Relaxed surfaces of Sc3Te4 (I-43m)

Miller indices refer to the conventional cell with roughly a = 11.7 Å. A slab's termination, or an adsorbate's site, needn't be the most stable one. Unless it was free, the lattice is the bulk crystal's, which may come from another functional.

A (100) slab with O added as an adsorbate (1 O, 24 Sc and 32 Te atoms), relaxed in r2SCAN with the first 28 atoms held:
57
Lattice="11.7371 0 0 0 11.7371 0 0 0 23.7334" pbc="T T F"
Te 4.426 4.426 5.852
Te 7.311 7.311 5.852
Te 7.27 1.463 6.074
Te 10.274 4.467 6.074
Te 1.463 7.27 6.074
Te 4.467 10.274 6.074
Te 1.544 1.544 6.168
Te 10.193 10.193 6.168
Sc 4.369 1.504 6.474
Sc 1.504 4.369 6.474
Sc 7.342 4.395 6.474
Sc 4.395 7.342 6.474
Sc 10.233 7.368 6.474
Sc 7.368 10.233 6.474
Sc 7.369 1.492 9.029
Sc 10.245 4.368 9.029
Sc 1.492 7.369 9.029
Sc 4.368 10.245 9.029
Te 10.289 1.448 9.108
Sc 1.469 1.469 9.09
Te 1.448 10.289 9.108
Sc 10.268 10.268 9.09
Te 7.356 4.381 9.206
Te 4.381 7.356 9.206
Te 4.412 1.502 9.259
Te 1.502 4.412 9.259
Te 10.235 7.325 9.259
Te 7.325 10.235 9.259
Te 4.376 4.289 11.784
Te 7.332 1.501 11.964
Te 10.264 4.44 12.012
Te 1.394 7.333 12.024
Te 1.443 1.455 12.121
Te 7.259 7.405 12.054
Te 4.416 10.228 12.055
Te 10.292 10.3 12.097
Sc 4.363 1.463 12.167
Sc 10.271 1.5 12.154
Sc 1.534 4.411 12.203
Sc 1.497 10.232 12.176
Sc 7.348 10.239 12.228
Sc 10.083 7.388 12.406
O 4.735 6.41 14.385
Sc 4.566 4.447 14.51
Sc 3.018 7.351 14.731
Sc 7.358 1.535 14.766
Sc 10.171 4.479 14.829
Sc 6.552 7.222 14.849
Te 1.672 9.968 14.983
Sc 4.467 10.532 14.975
Te 4.434 1.593 15.14
Te 10.209 1.635 15.057
Te 1.657 4.793 15.123
Te 7.375 10.398 15.066
Te 9.793 7.242 15.192
Te 7.296 4.371 15.553
Te 4.708 8.382 16.828

A (100) slab (24 Sc and 32 Te atoms), relaxed in r2SCAN with the first 28 atoms held:
56
Lattice="11.7371 0 0 0 11.7371 0 0 0 23.7334" pbc="T T F"
Te 4.426 4.426 5.852
Te 7.311 7.311 5.852
Te 7.27 1.463 6.074
Te 10.274 4.467 6.074
Te 1.463 7.27 6.074
Te 4.467 10.274 6.074
Te 1.544 1.544 6.168
Te 10.193 10.193 6.168
Sc 4.369 1.504 6.474
Sc 1.504 4.369 6.474
Sc 7.342 4.395 6.474
Sc 4.395 7.342 6.474
Sc 10.233 7.368 6.474
Sc 7.368 10.233 6.474
Sc 7.369 1.492 9.029
Sc 10.245 4.368 9.029
Sc 1.492 7.369 9.029
Sc 4.368 10.245 9.029
Te 10.289 1.448 9.108
Sc 1.469 1.469 9.09
Te 1.448 10.289 9.108
Sc 10.268 10.268 9.09
Te 7.356 4.381 9.206
Te 4.381 7.356 9.206
Te 4.412 1.502 9.259
Te 1.502 4.412 9.259
Te 10.235 7.325 9.259
Te 7.325 10.235 9.259
Te 7.332 1.506 11.974
Te 4.383 4.388 12.032
Te 10.239 4.415 11.974
Te 1.507 7.332 11.974
Te 7.362 7.362 12.036
Te 4.415 10.244 11.976
Te 1.454 1.454 12.123
Sc 10.275 1.472 12.14
Sc 1.47 10.276 12.14
Te 10.292 10.293 12.123
Sc 4.373 1.499 12.199
Sc 1.493 4.374 12.199
Sc 10.252 7.373 12.199
Sc 7.375 10.251 12.2
Sc 7.378 1.513 14.758
Sc 4.398 4.407 14.762
Sc 10.243 4.374 14.759
Sc 1.51 7.378 14.76
Sc 7.351 7.352 14.765
Sc 4.372 10.244 14.762
Te 10.2 1.552 15.067
Te 1.552 10.2 15.067
Te 4.476 1.475 15.156
Te 1.472 4.478 15.159
Te 10.283 7.275 15.157
Te 7.274 10.285 15.157
Te 7.319 4.436 15.38
Te 4.434 7.323 15.401

A (100) slab with CO added as an adsorbate (1 C, 1 O, 24 Sc and 32 Te atoms), relaxed in r2SCAN with the first 28 atoms held:
58
Lattice="11.7371 0 0 0 11.7371 0 0 0 23.7334" pbc="T T F"
Te 4.426 4.426 5.852
Te 7.311 7.311 5.852
Te 7.27 1.463 6.074
Te 10.274 4.467 6.074
Te 1.463 7.27 6.074
Te 4.467 10.274 6.074
Te 1.544 1.544 6.168
Te 10.193 10.193 6.168
Sc 4.369 1.504 6.474
Sc 1.504 4.369 6.474
Sc 7.342 4.395 6.474
Sc 4.395 7.342 6.474
Sc 10.233 7.368 6.474
Sc 7.368 10.233 6.474
Sc 7.369 1.492 9.029
Sc 10.245 4.368 9.029
Sc 1.492 7.369 9.029
Sc 4.368 10.245 9.029
Te 10.289 1.448 9.108
Sc 1.469 1.469 9.09
Te 1.448 10.289 9.108
Sc 10.268 10.268 9.09
Te 7.356 4.381 9.206
Te 4.381 7.356 9.206
Te 4.412 1.502 9.259
Te 1.502 4.412 9.259
Te 10.235 7.325 9.259
Te 7.325 10.235 9.259
Te 7.321 1.497 11.972
Te 4.368 4.378 12.017
Te 10.229 4.408 11.962
Te 1.497 7.326 11.974
Te 7.356 7.352 12.032
Te 4.411 10.238 11.973
Te 1.443 1.448 12.12
Sc 1.464 10.269 12.137
Te 10.288 10.286 12.113
Sc 4.362 1.494 12.197
Sc 10.263 1.486 12.151
Sc 1.472 4.371 12.21
Sc 10.244 7.346 12.214
Sc 7.373 10.241 12.2
Sc 4.395 4.396 14.748
Sc 7.362 1.504 14.757
Sc 10.259 4.363 14.816
Sc 7.346 7.339 14.762
Sc 1.508 7.375 14.758
Sc 4.367 10.232 14.757
Te 4.462 1.46 15.149
Te 10.181 1.503 15.062
Te 1.545 10.196 15.06
Te 1.488 4.475 15.156
Te 10.28 7.288 15.159
Te 7.265 10.272 15.153
Te 7.286 4.425 15.346
Te 4.429 7.315 15.38
C 10.321 4.245 17.105
O 10.372 4.167 18.234

A (100) slab with CO added as an adsorbate (1 C, 1 O, 24 Sc and 32 Te atoms), relaxed in r2SCAN with the first 28 atoms held:
58
Lattice="11.7371 0 0 0 11.7371 0 0 0 23.7334" pbc="T T F"
Te 4.426 4.426 5.852
Te 7.311 7.311 5.852
Te 7.27 1.463 6.074
Te 10.274 4.467 6.074
Te 1.463 7.27 6.074
Te 4.467 10.274 6.074
Te 1.544 1.544 6.168
Te 10.193 10.193 6.168
Sc 4.369 1.504 6.474
Sc 1.504 4.369 6.474
Sc 7.342 4.395 6.474
Sc 4.395 7.342 6.474
Sc 10.233 7.368 6.474
Sc 7.368 10.233 6.474
Sc 7.369 1.492 9.029
Sc 10.245 4.368 9.029
Sc 1.492 7.369 9.029
Sc 4.368 10.245 9.029
Te 10.289 1.448 9.108
Sc 1.469 1.469 9.09
Te 1.448 10.289 9.108
Sc 10.268 10.268 9.09
Te 7.356 4.381 9.206
Te 4.381 7.356 9.206
Te 4.412 1.502 9.259
Te 1.502 4.412 9.259
Te 10.235 7.325 9.259
Te 7.325 10.235 9.259
Te 7.325 1.471 11.992
Te 4.391 4.323 12.022
Te 10.264 4.409 11.991
Te 1.488 7.336 12.046
Te 7.412 7.342 12.028
Te 4.399 10.251 12.048
Te 1.447 1.466 12.082
Sc 10.263 1.472 12.121
Sc 1.481 10.246 12.13
Te 10.264 10.286 12.072
Sc 4.366 1.46 12.222
Sc 1.521 4.405 12.227
Sc 10.274 7.367 12.227
Sc 7.323 10.213 12.227
Sc 7.394 1.468 14.792
Sc 4.41 4.269 14.771
Sc 10.266 4.343 14.792
Sc 7.464 7.322 14.78
Te 1.255 10.455 14.894
Te 10.222 1.513 15.031
Te 4.638 7.089 14.962
Te 1.496 4.564 15.148
Sc 1.798 7.637 15.112
Te 7.195 10.238 15.141
Te 4.487 1.407 15.161
Te 10.334 7.246 15.159
Sc 4.131 10.021 15.154
Te 7.373 4.36 15.413
C 2.83 8.808 16.546
O 3.583 9.563 17.155
